Relaxed surfaces of Nb3N2 (C2/m)

Miller indices refer to the conventional cell with roughly a = 5.3 Å, b = 9.2 Å, c = 5.3 Å, beta = 109.5°. A slab's termination, or an adsorbate's site, needn't be the most stable one. Unless it was free, the lattice is the bulk crystal's, which may come from another functional.

A (10-1) slab (20 N and 30 Nb atoms), relaxed in r2SCAN:
50
Lattice="6.2129 0 0 0 9.1406 0 0 0 23.5472" pbc="T T F"
N 3.14 1.56 7.224
N 3.14 7.58 7.224
N 3.09 4.57 7.277
N 6.19 4.57 7.257
Nb 1.574 3.099 7.482
Nb 4.626 3.081 7.52
Nb 1.574 6.042 7.482
Nb 4.626 6.059 7.52
Nb 1.738 0 7.555
Nb 4.648 0 7.571
Nb 3.029 1.601 9.546
N 4.652 3.118 9.536
N 4.652 6.023 9.536
Nb 3.029 7.539 9.546
N 1.536 0 9.605
N 4.653 0 9.575
Nb 0.082 1.621 9.611
Nb 0.111 4.57 9.6
Nb 2.99 4.57 9.632
Nb 0.082 7.52 9.611
Nb 4.514 0 11.746
Nb 1.638 0 11.801
N 6.182 1.452 11.774
Nb 1.538 3.013 11.795
Nb 4.614 3.013 11.752
N 3.076 4.57 11.774
N 6.182 4.57 11.774
Nb 1.538 6.127 11.795
Nb 4.614 6.127 11.752
N 6.182 7.689 11.774
N 4.615 0 13.943
Nb 6.07 1.621 13.936
Nb 3.162 4.57 13.915
Nb 6.041 4.57 13.947
Nb 6.07 7.52 13.936
N 1.499 0 13.973
Nb 3.123 1.601 14.001
N 1.5 3.118 14.012
N 1.5 6.023 14.012
Nb 3.123 7.539 14.001
Nb 1.504 0 15.976
Nb 4.414 0 15.992
Nb 1.526 3.081 16.027
Nb 1.526 6.059 16.027
Nb 4.578 3.099 16.065
Nb 4.578 6.042 16.065
N 3.012 1.56 16.324
N 3.062 4.57 16.27
N 6.175 4.57 16.29
N 3.012 7.58 16.324

A (131) slab (20 N and 30 Nb atoms), relaxed in r2SCAN:
50
Lattice="6.8931 0 0 2.8107 8.2743 0 0 0 23.5684" pbc="T T F"
N 5.972 0.386 7.212
N 4.43 3.085 7.256
N 3.044 5.82 7.314
N 5.931 7.215 7.276
Nb 5.126 5.191 7.507
Nb 3.859 7.837 7.515
Nb 3.86 0.963 7.562
Nb 6.409 2.37 7.562
Nb 2.442 3.782 7.568
Nb 7.998 6.671 7.565
Nb 5.975 0.281 9.563
N 3.866 1.022 9.586
Nb 1.697 1.579 9.616
N 6.557 2.403 9.602
Nb 4.479 3.162 9.578
N 2.324 3.775 9.563
Nb 7.053 4.546 9.592
Nb 3.221 5.841 9.638
N 7.962 6.512 9.585
Nb 5.809 7.221 9.624
Nb 3.902 1.067 11.789
N 1.756 1.722 11.784
Nb 6.503 2.377 11.779
Nb 2.49 3.761 11.767
N 7.318 4.466 11.752
Nb 5.215 5.168 11.772
N 3.161 5.859 11.784
Nb 8.001 6.55 11.796
N 5.898 7.253 11.816
Nb 3.833 7.957 11.801
Nb 7.407 4.498 13.944
Nb 3.102 5.877 13.931
Nb 5.926 0.282 13.99
N 3.848 1.041 13.966
Nb 1.816 1.865 13.953
N 6.539 2.422 13.982
Nb 4.43 3.163 14.005
N 5.254 5.207 13.983
Nb 6.163 7.173 13.976
N 3.999 7.944 14.006
Nb 3.996 1.074 16.007
Nb 6.546 2.481 16.006
Nb 5.218 5.048 16.003
Nb 3.881 7.937 16.001
Nb 2.464 3.882 16.054
Nb 8.09 6.528 16.061
N 5.975 0.359 16.313
N 7.285 4.504 16.293
N 3.279 5.899 16.254
N 4.433 3.058 16.357
